Relaxed structures from a DFT study of Zr on Al's site at the top of the slip by 1/6[11-2] on (111) in Al (Fm-3m)

They can include metastable forms and reference structures, such as a clean host or a free molecule. Learned potentials proposed many of the starting structures, and made any amorphous part.

A guest at one site (Al119Zr), relaxed in r2SCAN with the slip held:
120
Lattice="8.4746 -4.8928 0 0 9.7857 0 -0.5367 1.3211 23.1766" pbc="T T T"
Al 5.65 -1.632 1.093
Al 1.415 0.816 1.096
Al 4.235 0.817 1.098
Al 7.063 0.815 1.093
Al 0 3.261 1.088
Al 2.826 3.261 1.095
Al 5.65 3.263 1.089
Al 1.413 5.708 1.094
Al 4.237 5.708 1.092
Al 7.061 5.709 1.094
Al -0.001 8.154 1.093
Al 2.824 8.155 1.091
Al 4.235 -0.816 3.395
Al 7.059 -0.814 3.394
Al 0.003 1.633 3.396
Al 2.824 1.631 3.413
Al 5.647 1.634 3.396
Al 1.412 4.074 3.395
Al 4.237 4.075 3.395
Al 7.066 4.08 3.393
Al 0.001 6.524 3.391
Al 2.825 6.52 3.394
Al 5.649 6.524 3.391
Al 1.415 8.97 3.395
Al 7.057 -2.438 5.694
Al 2.824 -0.002 5.723
Al 5.642 0.005 5.697
Al 1.411 2.448 5.724
Al 4.24 2.448 5.724
Al 7.067 2.452 5.691
Al -0.006 4.892 5.694
Al 2.825 4.884 5.696
Al 5.657 4.894 5.69
Al 1.417 7.33 5.693
Al 4.234 7.333 5.694
Al 0.006 9.79 5.692
Al 5.634 -1.622 8.004
Al 1.406 0.812 8.025
Al 4.234 0.814 8.038
Al 7.057 0.828 7.991
Al -0.022 3.282 8.003
Al 2.823 3.26 8.039
Al 5.67 3.275 7.994
Al 1.413 5.69 8.003
Al 4.245 5.696 7.991
Al 7.068 5.723 7.984
Al 2.83 8.125 8.003
Al 0.015 8.153 7.986
Al 7.069 -0.816 10.332
Al -0.065 1.64 10.313
Al 5.712 1.624 10.312
Al 4.262 4.135 10.312
Al 7.054 4.073 10.294
Al 0.007 6.518 10.322
Al 2.828 6.529 10.333
Al 5.649 6.533 10.324
Al 1.388 8.91 10.314
Al 4.256 -0.847 10.362
Al 1.395 4.11 10.361
Zr 2.818 1.627 10.479
Al 7.912 -1.928 12.75
Al 0.933 0.536 12.687
Al 5.041 2.91 12.667
Al 7.931 2.973 12.693
Al 0.858 5.431 12.749
Al 6.541 5.382 12.694
Al 5.13 -1.972 12.751
Al 3.756 0.422 12.84
Al 6.541 0.502 12.751
Al 2.245 3.042 12.84
Al 3.707 5.415 12.751
Al 2.287 7.817 12.752
Al 7.943 -3.578 15.03
Al 5.126 1.327 15.049
Al 6.531 3.77 15.019
Al 0.874 8.667 15.032
Al 3.695 -1.149 15.08
Al 6.525 -1.134 15.066
Al 2.287 1.32 15.088
Al 7.935 1.333 15.053
Al 0.853 3.775 15.078
Al 3.713 3.775 15.05
Al 2.281 6.219 15.066
Al 5.12 6.206 15.054
Al 7.935 4.581 17.346
Al 6.528 -2.759 17.359
Al 2.282 -0.319 17.359
Al 5.111 -0.308 17.363
Al 7.93 -0.297 17.37
Al 0.865 2.135 17.358
Al 3.706 2.138 17.356
Al 6.53 2.147 17.361
Al 2.289 4.581 17.363
Al 5.124 4.582 17.361
Al 0.875 7.033 17.359
Al 3.706 7.017 17.37
Al 5.113 -1.939 19.664
Al 7.934 -1.94 19.669
Al 0.874 0.505 19.666
Al 3.699 0.507 19.66
Al 6.525 0.509 19.667
Al 2.288 2.95 19.659
Al 5.113 2.951 19.669
Al 7.939 2.954 19.662
Al 0.879 5.399 19.669
Al 3.703 5.396 19.668
Al 6.526 5.397 19.665
Al 2.288 7.842 19.668
Al 7.936 -3.572 21.97
Al 3.701 -1.126 21.967
Al 6.524 -1.125 21.966
Al 2.287 1.321 21.967
Al 5.113 1.322 21.97
Al 7.938 1.323 21.965
Al 0.877 3.768 21.966
Al 3.7 3.766 21.966
Al 6.527 3.768 21.964
Al 2.289 6.213 21.969
Al 5.114 6.213 21.966
Al 0.875 8.659 21.967

A guest at one site (Al119Zr), relaxed in r2SCAN with the slip held:
120
Lattice="8.4746 -4.8928 0 0 9.7857 0 -0.5367 1.3211 23.1766" pbc="T T T"
Al 5.647 -1.629 1.086
Al 1.412 0.816 1.1
Al 4.236 0.818 1.088
Al 7.062 0.816 1.085
Al 0 3.26 1.087
Al 2.825 3.26 1.087
Al 5.653 3.264 1.085
Al 1.412 5.705 1.086
Al 4.236 5.707 1.085
Al 7.065 5.709 1.086
Al 0.002 8.155 1.085
Al 2.823 8.154 1.087
Al 4.232 -0.812 3.384
Al 7.052 -0.814 3.385
Al -0.005 1.635 3.401
Al 2.832 1.635 3.401
Al 5.656 1.639 3.384
Al 1.412 4.071 3.383
Al 4.247 4.078 3.383
Al 7.067 4.081 3.381
Al 0.004 6.514 3.384
Al 2.821 6.513 3.385
Al 5.644 6.531 3.385
Al 1.412 8.965 3.4
Al 7.042 -2.434 5.695
Al 2.833 -0.004 5.699
Al 5.642 0.012 5.692
Al 7.076 2.448 5.692
Al 1.413 2.455 5.7
Al 4.26 2.46 5.693
Al -0.006 4.879 5.692
Al 2.831 4.878 5.692
Al 5.658 4.904 5.691
Al 1.412 7.316 5.695
Al 4.223 7.34 5.693
Al -0.01 9.78 5.697
Al 5.648 -1.628 8.011
Al 4.282 0.825 8.019
Al 7.062 0.817 8.016
Al -0.026 3.295 8.022
Al 2.855 3.295 8.018
Al 5.652 3.263 8.013
Al 1.414 5.706 8.012
Al 4.238 5.707 8.016
Al 7.016 5.714 8.017
Al -0.019 8.112 8.018
Al 2.841 8.116 8.021
Zr 1.411 0.814 8.086
Al 4.255 -0.82 10.344
Al 1.418 4.095 10.345
Al 7.032 4.058 10.341
Al -0.007 6.525 10.35
Al 5.645 6.518 10.349
Al 7.068 -0.812 10.354
Al -0.031 1.644 10.411
Al 5.652 1.623 10.353
Al 2.869 1.657 10.387
Al 4.233 4.084 10.352
Al 2.831 6.528 10.354
Al 1.408 8.935 10.41
Al 5.119 -1.95 12.736
Al 3.702 0.494 12.724
Al 6.522 0.505 12.74
Al 2.28 2.96 12.725
Al 5.124 2.957 12.736
Al 7.941 2.952 12.735
Al 0.872 5.41 12.737
Al 3.697 5.397 12.74
Al 6.528 5.4 12.733
Al 7.933 -1.932 12.753
Al 0.872 0.503 12.774
Al 2.293 7.836 12.753
Al 2.294 1.324 15.046
Al 7.93 -3.571 15.056
Al 3.7 -1.125 15.053
Al 6.52 -1.117 15.059
Al 5.115 1.327 15.053
Al 7.939 1.322 15.054
Al 0.877 3.768 15.054
Al 3.706 3.767 15.054
Al 6.524 3.766 15.05
Al 2.292 6.205 15.058
Al 5.114 6.214 15.053
Al 0.873 8.652 15.056
Al 6.523 -2.756 17.36
Al 2.287 -0.308 17.352
Al 5.114 -0.307 17.357
Al 7.942 -0.309 17.359
Al 0.877 2.135 17.35
Al 3.7 2.136 17.357
Al 6.525 2.137 17.352
Al 2.29 4.582 17.358
Al 5.112 4.582 17.355
Al 7.936 4.582 17.359
Al 0.875 7.026 17.359
Al 3.701 7.032 17.355
Al 5.112 -1.941 19.66
Al 7.939 -1.941 19.659
Al 0.875 0.505 19.661
Al 3.701 0.507 19.663
Al 6.526 0.507 19.659
Al 2.289 2.952 19.66
Al 5.114 2.952 19.657
Al 7.936 2.952 19.661
Al 0.876 5.398 19.662
Al 3.701 5.398 19.659
Al 6.523 5.398 19.664
Al 2.289 7.845 19.66
Al 7.94 -3.572 21.962
Al 3.701 -1.126 21.958
Al 6.526 -1.125 21.956
Al 2.286 1.322 21.964
Al 5.114 1.322 21.959
Al 7.938 1.321 21.96
Al 0.876 3.766 21.962
Al 3.7 3.768 21.957
Al 6.524 3.767 21.959
Al 2.289 6.214 21.959
Al 5.112 6.214 21.961
Al 0.876 8.66 21.958

A guest at one site (Al119Zr), relaxed in r2SCAN with the slip held:
120
Lattice="8.4746 -4.8928 0 0 9.7857 0 -0.5367 1.3211 23.1766" pbc="T T T"
Al 5.643 -1.623 1.079
Al 1.412 0.806 1.082
Al 4.233 0.818 1.074
Al 7.051 0.817 1.078
Al -0.008 3.268 1.083
Al 2.835 3.268 1.083
Al 5.657 3.271 1.079
Al 1.412 5.704 1.073
Al 4.249 5.709 1.077
Al 7.066 5.711 1.073
Al 0.004 8.144 1.078
Al 2.82 8.143 1.078
Al 4.226 -0.818 3.385
Al 7.046 -0.806 3.391
Al -0.017 1.621 3.365
Al 2.841 1.623 3.365
Al 5.646 1.642 3.384
Al 1.414 4.096 3.366
Al 4.256 4.089 3.389
Al 7.073 4.076 3.385
Al -0.008 6.514 3.384
Al 2.831 6.513 3.383
Al 5.654 6.534 3.384
Al 1.412 8.952 3.391
Al 7.023 -2.45 5.717
Al 2.843 -0.034 5.715
Al 5.65 -0.002 5.715
Zr 1.415 2.448 5.704
Al 4.28 2.448 5.714
Al 7.061 2.446 5.718
Al -0.019 4.926 5.715
Al 2.847 4.928 5.712
Al 5.649 4.892 5.716
Al 1.411 7.341 5.715
Al 4.236 7.338 5.718
Al -0.023 9.753 5.718
Al 5.655 -1.647 8.044
Al 4.254 0.805 8.039
Al 7.075 0.818 8.044
Al 5.646 3.251 8.048
Al 1.413 5.728 8.039
Al 4.227 5.711 8.046
Al 7.044 5.697 8.04
Al -0.011 8.169 8.045
Al 2.833 8.165 8.045
Al 1.409 0.802 8.058
Al -0.013 3.265 8.059
Al 2.841 3.271 8.06
Al -0.009 1.625 10.348
Al 2.834 1.626 10.348
Al 4.248 -0.819 10.359
Al 7.068 -0.82 10.362
Al 5.659 1.624 10.362
Al 1.414 4.087 10.35
Al 4.23 4.073 10.372
Al 7.051 4.073 10.364
Al 0.002 6.536 10.359
Al 2.824 6.537 10.363
Al 5.641 6.517 10.363
Al 1.412 8.977 10.364
Al 5.115 -1.938 12.743
Al 7.935 -1.946 12.732
Al 0.871 0.504 12.733
Al 3.699 0.505 12.74
Al 6.526 0.511 12.743
Al 2.29 2.952 12.722
Al 5.117 2.954 12.747
Al 7.942 2.953 12.744
Al 0.874 5.399 12.74
Al 3.704 5.402 12.749
Al 6.519 5.394 12.743
Al 2.291 7.842 12.743
Al 3.7 -1.123 15.049
Al 2.287 1.323 15.044
Al 0.877 3.765 15.042
Al 3.698 3.766 15.05
Al 6.526 3.768 15.05
Al 7.937 -3.572 15.05
Al 6.525 -1.126 15.051
Al 5.115 1.322 15.052
Al 7.941 1.32 15.053
Al 2.289 6.214 15.052
Al 5.112 6.214 15.053
Al 0.875 8.66 15.051
Al 2.289 -0.31 17.349
Al 5.113 -0.311 17.35
Al 7.939 -0.31 17.35
Al 6.525 2.137 17.35
Al 5.113 4.583 17.348
Al 6.523 -2.757 17.354
Al 0.876 2.136 17.353
Al 3.702 2.137 17.352
Al 2.289 4.583 17.35
Al 7.937 4.583 17.351
Al 0.876 7.03 17.352
Al 3.701 7.029 17.351
Al 3.701 0.504 19.65
Al 6.526 0.505 19.649
Al 3.7 5.4 19.65
Al 5.112 -1.941 19.652
Al 7.938 -1.941 19.655
Al 0.875 0.506 19.651
Al 2.287 2.953 19.656
Al 5.114 2.952 19.65
Al 7.938 2.953 19.652
Al 0.876 5.398 19.654
Al 6.524 5.397 19.651
Al 2.289 7.846 19.651
Al 7.939 -3.573 21.951
Al 3.7 -1.126 21.952
Al 6.527 -1.126 21.952
Al 2.287 1.32 21.952
Al 5.11 1.323 21.951
Al 7.938 1.32 21.951
Al 0.876 3.768 21.96
Al 3.7 3.77 21.954
Al 6.525 3.768 21.953
Al 2.289 6.214 21.952
Al 5.116 6.216 21.951
Al 0.875 8.657 21.951

A guest at one site (Al119Zr), relaxed in r2SCAN with the slip held:
120
Lattice="8.4746 -4.8928 0 0 9.7857 0 -0.5367 1.3211 23.1766" pbc="T T T"
Al 5.639 -1.632 1.076
Al 1.395 0.806 1.06
Al 4.254 0.806 1.06
Al 7.058 0.826 1.076
Al -0.017 3.272 1.081
Al 2.825 3.281 1.061
Al 5.668 3.273 1.082
Al 1.406 5.699 1.076
Al 4.244 5.698 1.075
Al 7.067 5.719 1.076
Al 2.824 8.135 1.081
Al 0.011 8.153 1.077
Al 4.257 -0.85 3.404
Al 7.061 -0.816 3.404
Al -0.041 1.629 3.405
Zr 2.826 1.631 3.406
Al 5.692 1.631 3.405
Al 1.393 4.112 3.404
Al 4.259 4.113 3.403
Al 7.063 4.078 3.405
Al 0 6.523 3.404
Al 2.824 6.523 3.404
Al 5.649 6.524 3.404
Al 1.39 8.936 3.406
Al 7.065 -2.458 5.736
Al 5.666 -0.01 5.731
Al 7.058 2.437 5.738
Al 0.012 4.895 5.734
Al 2.825 4.912 5.73
Al 5.639 4.895 5.736
Al 1.405 7.35 5.737
Al 4.245 7.35 5.735
Al -0.017 9.775 5.732
Al 2.824 -0.02 5.752
Al 1.396 2.454 5.752
Al 4.255 2.456 5.754
Al 5.66 -1.632 8.043
Al 1.402 0.809 8.037
Al 4.246 0.81 8.037
Al 7.069 0.81 8.043
Al 0.004 3.26 8.047
Al 2.826 3.271 8.039
Al 5.647 3.26 8.049
Al 1.416 5.72 8.043
Al 4.235 5.718 8.044
Al 7.056 5.7 8.043
Al -0.011 8.154 8.045
Al 2.825 8.159 8.049
Al 2.825 1.63 10.344
Al 4.238 -0.813 10.354
Al 7.064 -0.816 10.355
Al 0.001 1.628 10.353
Al 5.648 1.63 10.356
Al 1.415 4.078 10.353
Al 4.235 4.077 10.357
Al 7.06 4.076 10.355
Al -0.001 6.527 10.354
Al 2.825 6.525 10.355
Al 5.652 6.52 10.354
Al 1.412 8.971 10.355
Al 5.112 -1.939 12.731
Al 7.936 -1.942 12.736
Al 0.875 0.505 12.737
Al 3.699 0.507 12.731
Al 6.529 0.507 12.736
Al 2.289 2.951 12.729
Al 5.113 2.952 12.736
Al 7.938 2.952 12.732
Al 0.878 5.398 12.735
Al 3.703 5.4 12.736
Al 6.524 5.398 12.735
Al 2.286 7.844 12.736
Al 7.935 -3.573 15.046
Al 3.701 -1.125 15.042
Al 6.525 -1.126 15.042
Al 2.288 1.32 15.047
Al 5.115 1.321 15.045
Al 7.939 1.322 15.042
Al 0.876 3.768 15.043
Al 3.701 3.768 15.043
Al 6.526 3.768 15.041
Al 2.288 6.214 15.044
Al 5.113 6.213 15.043
Al 0.874 8.66 15.045
Al 6.524 -2.757 17.343
Al 2.288 -0.31 17.342
Al 5.114 -0.311 17.341
Al 7.938 -0.31 17.34
Al 0.876 2.136 17.345
Al 3.7 2.137 17.347
Al 6.526 2.137 17.342
Al 2.289 4.583 17.345
Al 5.113 4.584 17.341
Al 7.937 4.582 17.342
Al 0.876 7.03 17.343
Al 3.702 7.03 17.342
Al 5.113 -1.942 19.645
Al 7.939 -1.942 19.646
Al 0.876 0.505 19.645
Al 3.7 0.505 19.645
Al 6.523 0.507 19.645
Al 5.113 2.954 19.647
Al 7.938 2.953 19.646
Al 0.876 5.398 19.645
Al 3.701 5.398 19.645
Al 6.528 5.4 19.645
Al 2.288 7.843 19.645
Al 2.288 2.953 19.653
Al 7.94 -3.57 21.94
Al 3.697 -1.137 21.945
Al 6.519 -1.118 21.946
Al 2.288 1.312 21.95
Al 5.11 1.323 21.94
Al 7.927 1.323 21.945
Al 6.532 3.776 21.946
Al 2.288 6.21 21.939
Al 5.124 6.215 21.945
Al 0.88 8.649 21.945
Al 0.868 3.773 21.951
Al 3.71 3.773 21.951

A guest at one site (Al119Zr), relaxed in r2SCAN with the slip held:
120
Lattice="8.4746 -4.8928 0 0 9.7857 0 -0.5367 1.3211 23.1766" pbc="T T T"
Al 5.65 -1.63 1.099
Zr 1.41 0.814 1.094
Al 4.278 0.816 1.1
Al 7.063 0.815 1.099
Al -0.018 3.297 1.098
Al 2.846 3.296 1.097
Al 5.65 3.262 1.1
Al 1.413 5.708 1.099
Al 4.237 5.709 1.099
Al 7.02 5.709 1.098
Al -0.021 8.119 1.1
Al 2.846 8.121 1.099
Al 4.255 -0.826 3.423
Al 7.074 -0.814 3.427
Al -0.016 1.641 3.442
Al 2.841 1.64 3.442
Al 5.645 1.619 3.428
Al 1.413 4.098 3.422
Al 4.225 4.079 3.426
Al 7.044 4.066 3.422
Al -0.007 6.534 3.429
Al 2.832 6.534 3.428
Al 5.654 6.513 3.428
Al 1.413 8.95 3.441
Al 7.067 -2.448 5.74
Al 2.833 -0.006 5.728
Al 5.657 -0.008 5.735
Al 4.233 2.444 5.741
Al 7.052 2.445 5.736
Al 1.413 2.456 5.729
Al 0.004 4.904 5.735
Al 2.821 4.903 5.736
Al 5.643 4.885 5.735
Al 1.413 7.344 5.742
Al 4.248 7.338 5.736
Al -0.01 9.78 5.728
Al 5.652 -1.632 8.039
Al 1.413 0.815 8.027
Al 4.235 0.816 8.036
Al 7.063 0.817 8.037
Al 0 3.262 8.037
Al 2.823 3.261 8.038
Al 5.647 3.26 8.038
Al 1.413 5.711 8.039
Al 4.238 5.708 8.037
Al 7.064 5.707 8.036
Al 0.001 8.155 8.038
Al 2.824 8.156 8.037
Al 4.236 -0.815 10.349
Al 7.062 -0.815 10.349
Al 0.002 1.63 10.345
Al 2.825 1.631 10.346
Al 5.65 1.631 10.344
Al 1.412 4.077 10.349
Al 4.237 4.078 10.347
Al 0 6.524 10.349
Al 2.824 6.523 10.346
Al 5.651 6.524 10.348
Al 1.412 8.971 10.346
Al 7.062 4.077 10.352
Al 5.113 -1.941 12.725
Al 7.938 -1.941 12.727
Al 0.875 0.505 12.731
Al 3.702 0.506 12.728
Al 6.527 0.507 12.724
Al 2.288 2.951 12.727
Al 5.115 2.952 12.722
Al 7.936 2.952 12.728
Al 0.875 5.399 12.727
Al 3.701 5.398 12.725
Al 6.523 5.399 12.73
Al 2.289 7.845 12.725
Al 7.938 -3.572 15.039
Al 3.7 -1.126 15.032
Al 6.525 -1.125 15.032
Al 2.287 1.321 15.039
Al 5.114 1.323 15.033
Al 7.938 1.32 15.034
Al 0.876 3.767 15.038
Al 3.701 3.768 15.031
Al 6.525 3.767 15.034
Al 2.29 6.214 15.033
Al 5.112 6.215 15.035
Al 0.875 8.66 15.035
Al 6.527 -2.756 17.336
Al 2.288 -0.31 17.336
Al 5.11 -0.308 17.335
Al 7.938 -0.311 17.336
Al 0.876 2.137 17.345
Al 3.7 2.138 17.337
Al 6.525 2.137 17.337
Al 2.288 4.582 17.336
Al 5.116 4.585 17.336
Al 7.939 4.582 17.336
Al 0.876 7.026 17.336
Al 3.7 7.029 17.337
Al 5.106 -1.932 19.64
Al 7.929 -1.934 19.645
Al 0.876 0.496 19.644
Al 3.698 0.508 19.634
Al 6.514 0.508 19.638
Al 7.942 2.94 19.639
Al 2.297 2.958 19.644
Al 5.12 2.96 19.639
Al 0.876 5.395 19.632
Al 3.712 5.4 19.638
Al 6.528 5.4 19.633
Al 2.284 7.833 19.639
Al 7.919 -3.582 21.925
Al 3.69 -1.126 21.944
Al 6.508 -1.115 21.949
Al 2.306 1.311 21.927
Al 5.109 1.331 21.944
Al 7.931 1.311 21.944
Al 0.876 3.789 21.927
Al 3.719 3.779 21.949
Al 6.537 3.766 21.945
Al 2.294 6.204 21.943
Al 5.117 6.224 21.943
Al 0.876 8.64 21.949
